Relaxed surfaces of KTlO2 (R-3m)

Miller indices refer to the conventional cell with roughly a = 3.4 Å, c = 18.3 Å. A slab's termination, or an adsorbate's site, needn't be the most stable one. Unless it was free, the lattice is the bulk crystal's, which may come from another functional.

A (10-14) slab (6 K, 12 O and 6 Tl atoms), relaxed in r2SCAN:
24
Lattice="3.4487 0 0 0 7.2842 0 0 0 28.4248" pbc="T T F"
K 1.724 2.315 7.714
O 0 4.514 7.803
O 0 0.194 8.085
Tl 1.724 5.927 8.055
O 1.724 6.122 10.34
Tl 0 0.384 10.442
K 0 3.983 10.458
O 1.724 1.908 10.571
O 0 0.492 12.778
Tl 1.724 2.017 12.949
K 1.724 5.657 12.967
O 0 3.547 13.133
O 1.724 2.104 15.292
Tl 0 3.635 15.475
K 0 7.279 15.458
O 1.724 5.16 15.646
O 0 3.743 17.853
K 1.724 1.669 17.966
Tl 1.724 5.268 17.982
O 0 6.813 18.085
O 1.724 5.458 20.34
Tl 0 7.008 20.37
O 1.724 1.138 20.622
K 0 3.336 20.711

A (21-34) slab (10 K, 20 O and 10 Tl atoms), relaxed in r2SCAN:
40
Lattice="6.4161 0 0 1.8537 8.9342 0 0 0 25.5819" pbc="T T F"
K 7.498 8.396 7.554
O 4.033 2.22 7.818
O 2.568 6.052 7.771
Tl 3.345 4.145 7.953
K 6.46 2.719 8.74
O 1.393 0.245 8.914
O 5.021 5.132 9.136
Tl 4.102 7.184 9.101
Tl 3.186 1.36 9.856
O 5.963 8.223 9.871
O 2.351 3.503 9.961
K 7.356 5.868 9.999
K 6.376 0.042 11.141
O 4.956 2.337 11.11
Tl 4.144 4.462 11.175
O 3.326 6.65 11.19
O 2.418 0.811 12.144
K 0.929 3.136 12.177
O 5.899 5.491 12.332
Tl 5.054 7.623 12.34
Tl 4.143 1.785 13.241
O 3.298 3.917 13.25
K 1.851 6.272 13.405
O 6.779 8.597 13.438
K 0.967 0.431 14.441
O 5.87 2.758 14.392
Tl 5.052 4.945 14.407
O 4.24 7.071 14.472
K 1.841 3.54 15.583
O 6.845 5.904 15.621
O 3.234 1.184 15.711
Tl 6.011 8.048 15.726
O 4.176 4.275 16.446
Tl 5.095 2.223 16.481
O 5.95 0.228 16.668
K 2.736 6.689 16.842
Tl 5.852 5.262 17.629
O 6.629 3.355 17.811
O 5.164 7.188 17.763
K 1.698 1.011 18.027

A (10-11) slab (10 K, 20 O and 10 Tl atoms), relaxed in r2SCAN:
40
Lattice="6.4161 0 0 1.8537 6.6437 0 0 0 30.2984" pbc="T T F"
K 0.455 0.241 7.581
O 2.593 1.387 8.468
O 3.559 4.803 8.468
Tl 4.06 2.648 9.247
Tl 5.131 5.917 9.281
O 5.043 0.339 9.82
O 5.808 3.658 10.002
K 1.806 4.814 10.55
K 0.907 1.574 10.624
O 4.29 6.074 11.445
O 3.309 2.706 11.454
Tl 4.146 0.674 12.208
Tl 5.051 3.992 12.201
O 5.873 1.92 12.947
O 6.811 5.259 12.94
K 2.776 6.385 13.646
K 1.842 3.067 13.657
O 3.323 0.878 14.399
O 4.243 4.201 14.373
Tl 5.062 2.168 15.149
Tl 5.989 5.49 15.149
O 5.881 0.135 15.926
O 6.801 3.458 15.9
K 1.866 1.269 16.641
K 2.785 4.595 16.653
O 4.25 2.416 17.352
O 5.166 5.721 17.358
Tl 5.073 0.345 18.097
Tl 5.978 3.662 18.09
O 6.814 1.63 18.845
O 7.688 4.906 18.853
K 2.801 2.762 19.674
K 3.755 6.166 19.748
O 4.315 0.678 20.297
O 5.081 3.998 20.478
Tl 6.846 5.063 21.018
Tl 6.064 1.688 21.051
O 1.114 2.949 21.83
O 2.002 6.177 21.831
K 3.252 4.096 22.717

A (10-17) slab (14 K, 28 O and 14 Tl atoms), relaxed in r2SCAN:
56
Lattice="6.8974 0 0 -1.7244 9.2611 0 0 0 29.3291" pbc="T T F"
K -1.553 8.705 7.658
O 0.134 7.066 8.528
O 3.649 7.055 8.523
Tl 5.155 5.563 8.946
Tl 1.721 5.677 8.871
O -0.18 4.143 9.06
O 3.236 4.192 9.064
K 5.031 2.155 9.62
K 1.642 2.203 9.668
O -0.007 0.222 10.313
O 3.434 0.241 10.475
Tl 0.031 7.979 10.716
Tl 3.465 7.989 10.694
O 1.767 6.483 11.046
O 5.209 6.477 11.069
K 0.017 4.476 11.748
K 3.447 4.479 11.766
O 1.713 2.501 12.412
O 5.179 2.506 12.398
Tl -0.003 0.991 12.646
Tl 3.449 0.986 12.663
O -0.018 8.737 12.923
O 3.474 8.739 12.919
K 5.179 6.747 13.703
K 1.724 6.756 13.699
O 0.005 4.754 14.433
O 3.445 4.754 14.448
Tl 1.716 3.233 14.67
Tl 5.181 3.239 14.659
O -0.005 1.717 14.896
O 3.452 1.717 14.881
K -0.006 8.985 15.626
K 3.449 8.976 15.63
O 1.699 6.993 16.41
O 5.191 6.995 16.406
Tl 0.003 5.48 16.684
Tl 3.448 5.485 16.666
O 1.718 3.965 16.931
O 5.185 3.97 16.918
K -0.017 1.995 17.581
K 3.451 1.992 17.563
O 3.406 9.249 18.283
O -0.036 9.255 18.261
Tl 1.708 7.744 18.635
Tl 5.142 7.753 18.614
O 3.463 6.23 18.854
O 0.007 6.25 19.016
K 1.866 4.316 19.709
K 5.255 4.268 19.661
O 0.18 2.328 20.269
O 3.661 2.279 20.265
Tl 1.742 0.909 20.383
Tl 5.176 0.794 20.458
O 1.525 8.677 20.806
O 5.039 8.666 20.801
K -0.171 7.027 21.671
